Relaxed structures: In0.1875Ga0.8125As0.6875Sb0.3125/In0.625Al0.375As on InP(001)

Each layer is strained to the substrate's lattice, and an alloy is one quasirandom cell.

A superlattice of the two layers (Al7As42Ga20In21Sb6), relaxed in r2SCAN:
96
Lattice="8.3226 0 0 0 8.3226 0 0 0 35.5011" pbc="T T T"
In 0.098 0.005 0.776
Ga 4.064 0.009 0.855
Ga 0.02 4.151 0.933
Ga 4.141 4.155 0.911
As 6.221 4.144 2.289
As 2.103 4.155 2.323
As 2.155 0.009 2.374
Sb 6.174 0.018 2.367
Ga 2.124 2.094 3.732
Ga 6.218 6.125 3.742
Ga 2.115 6.233 3.699
Ga 6.206 2.199 3.813
As 0.008 6.158 5.022
As 0.028 2.172 5.074
As 4.161 6.23 5.124
As 4.137 2.091 5.217
Ga 0.071 4.188 6.471
Ga 4.08 4.207 6.516
In 8.297 8.306 6.541
Ga 4.174 8.27 6.583
As 2.065 4.278 7.886
Sb 6.243 4.171 8.001
As 2.154 8.198 7.997
As 6.163 8.293 8.093
In 2.113 2.12 9.342
Ga 2.03 6.19 9.441
Ga 6.19 2 9.485
Ga 6.3 6.298 9.56
As 0.039 6.163 10.925
Sb 8.27 2.15 11.015
Sb 4.127 6.228 11.046
Sb 4.19 2.094 11.142
Ga 8.316 4.269 12.543
In 0.111 8.205 12.553
Ga 4.048 8.295 12.63
Ga 4.182 4.195 12.685
As 2.06 4.193 13.984
As 6.277 4.217 14.025
Sb 6.164 8.29 14.125
As 2.162 8.305 14.158
Ga 2.088 2.139 15.417
Ga 6.244 2.211 15.477
Ga 2.116 6.193 15.466
Ga 6.223 6.128 15.571
As 0.023 2.114 16.786
As 4.146 2.223 16.841
As 0.035 6.217 16.818
As 4.137 6.113 16.914
In 4.152 0.024 18.325
In 0.019 0.011 18.352
Al 4.132 4.148 18.377
In 0.044 4.157 18.412
As 6.131 4.155 19.793
As 2.093 0.01 19.943
As 6.239 0.009 19.893
As 2.209 4.152 19.885
In 6.205 2.116 21.426
In 6.202 6.21 21.411
In 2.126 2.101 21.506
In 2.13 6.223 21.487
As 8.294 2.189 22.988
As 8.296 6.135 22.973
As 4.201 2.078 23.111
As 4.2 6.246 23.102
Al 4.202 4.164 24.44
Al 8.28 4.165 24.427
In 8.27 8.319 24.436
Al 4.207 8.322 24.451
As 2.078 4.164 25.693
As 2.183 0 25.805
As 6.241 4.164 25.881
As 6.129 -0.001 25.991
In 2.117 2.118 27.317
Al 6.212 2.109 27.311
In 2.119 6.207 27.32
Al 6.211 6.215 27.313
As 8.221 2.076 28.713
As 8.221 6.249 28.712
As 4.273 2.183 28.825
As 4.273 6.141 28.828
In 4.202 0.001 30.31
In 8.282 0 30.303
Al 4.211 4.162 30.276
In 8.264 4.164 30.284
As 2.188 4.166 31.655
As 6.121 4.163 31.801
As 2.077 8.321 31.839
As 6.246 0 31.935
In 2.118 2.156 33.325
In 2.12 6.171 33.337
In 6.201 2.126 33.438
In 6.2 6.199 33.443
As 0.037 2.229 34.903
As 0.033 6.091 34.917
As 4.116 2.1 35.02
As 4.119 6.227 35.035
